Relaxed structures: Fdd2 Ba3P4(110) on Pnnm In4Se3(010)

2 cells of Ba3P4(110) on 3 of In4Se3(010), with [1-10] along [001]; the film is strained by +4.4% and +0.0% in the plane and −0.9% along its normal. The learned potential PET-MAD placed the film on the substrate, for up to three pairs of terminations. DFT then relaxed up to 6 Å on each side of the interface, with the rest of the substrate held and the rest of the film rigid, and the same atoms of each slab alone.

The interface (48 Ba, 72 In, 64 P and 54 Se atoms), relaxed in r2SCAN+rVV10:
238
Lattice="12.2554 0 0 0 12.3722 0 0 0 61.44" pbc="T T F"
Se 4.082 8.149 6.747
Se 8.167 8.149 6.747
Se 12.253 8.149 6.747
In 4.083 11.017 7.114
In 8.169 11.017 7.114
In 12.254 11.017 7.114
In 2.038 7.889 8.376
In 6.123 7.889 8.376
In 10.209 7.889 8.376
Se 2.042 10.443 9.42
Se 6.128 10.443 9.42
Se 10.213 10.443 9.42
In 2.05 6.507 10.788
In 6.135 6.507 10.788
In 10.221 6.507 10.788
In -0.001 10.434 11.249
In 4.084 10.434 11.249
In 8.169 10.434 11.249
Se 2.051 1.744 11.273
Se 6.137 1.744 11.273
Se 10.222 1.744 11.273
Se 0.005 7.881 12.036
Se 4.09 7.881 12.036
Se 8.176 7.881 12.036
In 2.04 4.151 12.322
In 6.125 4.151 12.322
In 10.21 4.151 12.322
In 0.011 0.523 12.57
In 4.096 0.523 12.57
In 8.181 0.523 12.57
Se 0 4.319 14.076
Se 4.085 4.319 14.076
Se 8.17 4.319 14.076
In 2.043 7.49 14.432
In 6.128 7.49 14.432
In 10.213 7.49 14.432
Se 2.043 10.444 14.44
Se 6.128 10.444 14.44
Se 10.213 10.444 14.44
In 0 1.779 15.038
In 4.085 1.779 15.038
In 8.17 1.779 15.038
In 0 10.593 16.111
In 4.085 10.593 16.111
In 8.17 10.593 16.111
Se 2.043 1.928 16.709
Se 6.128 1.928 16.709
Se 10.213 1.928 16.709
In 2.043 4.882 16.717
In 6.128 4.882 16.717
In 10.213 4.882 16.717
Se 0 8.053 17.073
Se 4.085 8.053 17.073
Se 8.17 8.053 17.073
In 0 12.056 18.465
In 4.085 12.056 18.465
In 8.17 12.056 18.465
In 2.043 8.176 18.83
In 6.128 8.176 18.83
In 10.213 8.176 18.83
Se 0 4.465 19.103
Se 4.085 4.465 19.103
Se 8.17 4.465 19.103
Se 2.043 10.651 19.767
Se 6.128 10.651 19.767
Se 10.213 10.651 19.767
In 0 1.99 20.041
In 4.085 1.99 20.041
In 8.17 1.99 20.041
In 2.043 5.87 20.406
In 6.128 5.87 20.406
In 10.213 5.87 20.406
Se 2.043 1.867 21.798
Se 6.128 1.867 21.798
Se 10.213 1.867 21.798
Se 0 8.114 22.162
Se 4.085 8.114 22.162
Se 8.17 8.114 22.162
In 0 11.068 22.154
In 4.085 11.068 22.154
In 8.17 11.068 22.154
In 2.043 4.407 22.76
In 6.128 4.407 22.76
In 10.213 4.407 22.76
In 2.043 7.965 23.833
In 6.128 7.965 23.833
In 10.213 7.965 23.833
In 0 1.304 24.439
In 4.085 1.304 24.439
In 8.17 1.304 24.439
Se 0 4.258 24.431
Se 4.085 4.258 24.431
Se 8.17 4.258 24.431
Se 2.043 10.506 24.795
Se 6.128 10.506 24.795
Se 10.213 10.506 24.795
In 10.197 6.76 26.33
In 2.072 6.714 26.351
In 6.093 6.766 26.368
In 0 10.35 26.54
In 4.084 10.358 26.512
In 8.17 10.367 26.524
Se 10.188 1.833 26.67
Se 6.15 1.929 26.805
Se 2.049 1.798 26.882
In 10.27 4.329 27.65
Se 0.002 7.985 27.658
Se 4.067 8.035 27.688
Se 8.163 8.016 27.657
In 2.055 4.319 27.835
In 4.163 0.408 27.888
In 8.186 0.437 27.919
In 6.051 4.407 27.907
In 12.156 0.389 27.967
Se 12.217 4.293 29.46
Se 8.241 4.451 29.498
Se 4.038 4.268 29.827
In 8.246 1.909 30.247
In 12.136 1.752 30.349
In 4.255 1.568 30.363
In 5.496 6.643 31.544
In 11.212 8.223 31.496
Se 2.009 0.955 31.688
In 1.865 6.704 31.801
Se 6.317 1.697 31.983
Se 10.146 1.922 32.088
P 11.899 10.657 32.234
P 0.154 4.997 32.674
Ba 9.203 5.042 32.691
Ba 2.726 10.149 32.878
Ba 8.723 11.517 32.983
Ba 3.013 3.486 33.295
P 3.922 6.632 33.869
P 5.726 5.199 34.04
P 11.542 9.688 34.185
P 3.945 0.296 34.321
P 12.145 3.627 34.328
P 5.624 11.256 34.354
Ba 0.137 0.437 34.622
Ba 6.343 2.033 35.216
Ba 0.021 6.716 35.245
Ba 6.325 8.274 35.202
P 7.27 5.18 35.729
P 8.982 6.572 35.719
P 0.962 9.795 35.819
P 8.974 0.439 35.854
P 7.234 11.349 35.984
P 1.206 3.695 36.115
Ba 10.147 3.513 36.874
Ba 10.037 9.86 36.895
Ba 3.987 5.154 36.985
Ba 3.878 11.302 37.07
P 0.639 11.27 37.471
P 0.804 5.079 37.827
P 4.824 1.97 38.094
P 4.824 8.156 38.094
Ba 1.529 2.022 38.748
Ba 1.529 8.208 38.748
Ba 7.715 0.498 38.866
Ba 7.715 6.684 38.866
P 4.498 0.574 39.796
P 8.772 3.498 39.831
P 4.498 6.76 39.796
P 8.772 9.684 39.831
P 10.541 2.123 39.864
P 10.541 8.309 39.864
Ba 5.285 3.634 40.709
Ba 11.356 5.181 40.709
Ba 5.285 9.82 40.709
Ba 11.356 11.367 40.709
P 5.896 0.568 41.641
P 12.118 2.107 41.579
P 1.637 3.488 41.609
P 5.896 6.754 41.641
P 12.118 8.293 41.579
P 1.637 9.674 41.609
Ba 2.691 0.475 42.568
Ba 2.691 6.661 42.568
Ba 8.879 2.032 42.693
Ba 8.879 8.218 42.693
P 5.593 1.943 43.347
P 5.593 8.129 43.347
P 9.706 5.063 43.792
P 9.706 11.249 43.792
Ba 6.411 5.115 44.445
Ba 6.411 11.301 44.445
Ba 0.342 3.591 44.564
Ba 0.342 9.777 44.564
P 1.399 0.405 45.529
P 9.38 3.667 45.493
P 1.399 6.591 45.529
P 9.38 9.853 45.493
P 3.168 5.216 45.561
P 3.168 11.402 45.561
Ba 10.167 0.541 46.406
Ba 3.983 2.088 46.406
Ba 10.167 6.727 46.406
Ba 3.983 8.274 46.406
P 6.52 0.395 47.306
P 10.778 3.661 47.339
P 4.745 5.2 47.277
P 6.52 6.581 47.306
P 10.778 9.847 47.339
P 4.745 11.387 47.277
Ba 7.573 3.568 48.265
Ba 7.573 9.754 48.265
Ba 1.506 5.125 48.39
Ba 1.506 11.311 48.39
P 10.475 5.036 49.044
P 10.475 11.222 49.044
P 2.333 1.97 49.489
P 2.333 8.156 49.489
Ba 5.167 0.495 50.234
Ba 11.322 2.044 50.165
Ba 5.167 6.681 50.234
Ba 11.322 8.23 50.165
P 2.005 0.556 51.18
P 2.005 6.742 51.18
P 8.021 2.101 51.304
P 8.021 8.287 51.304
P 6.289 3.567 51.364
P 6.289 9.753 51.364
Ba 9.012 5.15 51.871
Ba 9.012 11.336 51.871
Ba 2.707 3.6 52.18
Ba 2.707 9.786 52.18
P 3.415 0.45 53.019
P 3.415 6.636 53.019
P 9.499 2.101 53.089
P 11.324 3.43 53.06
P 9.499 8.287 53.089
P 11.324 9.616 53.06
Ba 0.282 0.583 53.953
Ba 6.17 1.891 53.96
Ba 0.282 6.769 53.953
Ba 6.17 8.077 53.96
P 3.092 1.801 54.698
P 3.092 7.987 54.698

The strained slab of Fdd2 Ba3P4(110) alone (48 Ba and 64 P atoms), relaxed in r2SCAN+rVV10:
112
Lattice="12.2554 0 0 0 12.3722 0 0 0 35.84" pbc="T T F"
P 12.149 4.949 6.821
P 12.156 11.13 6.818
Ba 2.709 3.711 7.507
Ba 9.117 4.978 7.523
Ba 2.712 9.874 7.513
Ba 9.127 11.179 7.523
P 3.896 0.342 8.422
P 5.731 5.218 8.396
P 3.904 6.538 8.418
P 5.729 11.403 8.395
P 11.892 3.548 8.47
P 11.893 9.735 8.47
Ba 0.368 0.51 9.319
Ba 0.316 6.696 9.335
Ba 6.232 2.066 9.569
Ba 6.244 8.253 9.57
P 8.933 0.486 10.117
P 8.939 6.664 10.116
P 7.211 5.196 10.18
P 7.211 11.385 10.178
P 0.986 3.671 10.333
P 0.984 9.854 10.335
Ba 10.1 3.604 11.243
Ba 10.102 9.806 11.245
Ba 3.921 5.145 11.309
Ba 3.925 11.325 11.314
P 0.715 5.083 12.069
P 0.716 11.273 12.066
P 4.778 1.97 12.434
P 4.778 8.156 12.434
Ba 1.483 2.022 13.088
Ba 1.483 8.209 13.088
Ba 7.668 0.498 13.206
Ba 7.668 6.684 13.206
P 4.452 0.575 14.135
P 4.452 6.761 14.135
P 10.495 2.124 14.204
P 8.726 3.499 14.171
P 10.495 8.31 14.204
P 8.726 9.685 14.171
Ba 5.239 3.635 15.049
Ba 11.31 5.182 15.048
Ba 5.239 9.821 15.049
Ba 11.31 11.368 15.048
P 12.072 2.108 15.919
P 1.591 3.489 15.948
P 12.072 8.294 15.919
P 1.591 9.675 15.948
P 5.849 0.569 15.981
P 5.849 6.755 15.981
Ba 2.644 0.476 16.908
Ba 2.644 6.662 16.908
Ba 8.833 2.033 17.033
Ba 8.833 8.219 17.033
P 5.547 1.944 17.687
P 5.547 8.13 17.687
P 9.66 5.063 18.131
P 9.66 11.249 18.131
Ba 6.365 5.115 18.785
Ba 6.365 11.302 18.785
Ba 0.295 3.591 18.904
Ba 0.295 9.777 18.904
P 9.334 3.668 19.833
P 9.334 9.854 19.833
P 1.353 0.406 19.869
P 3.122 5.217 19.901
P 1.353 6.592 19.869
P 3.122 11.403 19.901
Ba 10.121 0.542 20.746
Ba 3.936 2.088 20.746
Ba 10.121 6.728 20.746
Ba 3.936 8.275 20.746
P 6.473 0.396 21.646
P 4.699 5.201 21.617
P 6.473 6.582 21.646
P 4.699 11.387 21.617
P 10.732 3.662 21.678
P 10.732 9.848 21.678
Ba 7.527 3.569 22.605
Ba 7.527 9.755 22.605
Ba 1.46 5.126 22.73
Ba 1.46 11.312 22.73
P 10.429 5.037 23.384
P 10.429 11.223 23.384
P 2.287 1.97 23.829
P 2.287 8.156 23.829
Ba 11.275 2.045 24.504
Ba 11.275 8.231 24.504
Ba 5.12 0.496 24.573
Ba 5.12 6.682 24.573
P 1.959 0.557 25.52
P 1.959 6.743 25.52
P 7.975 2.102 25.643
P 7.975 8.288 25.643
P 6.243 3.568 25.703
P 6.243 9.754 25.703
Ba 8.966 5.151 26.21
Ba 8.966 11.337 26.21
Ba 2.661 3.601 26.52
Ba 2.661 9.787 26.52
P 3.369 0.45 27.358
P 9.453 2.102 27.428
P 11.278 3.431 27.4
P 3.369 6.636 27.358
P 9.453 8.288 27.428
P 11.278 9.617 27.4
Ba 0.236 0.584 28.292
Ba 6.124 1.892 28.3
Ba 0.236 6.77 28.292
Ba 6.124 8.078 28.3
P 3.046 1.802 29.037
P 3.046 7.988 29.037
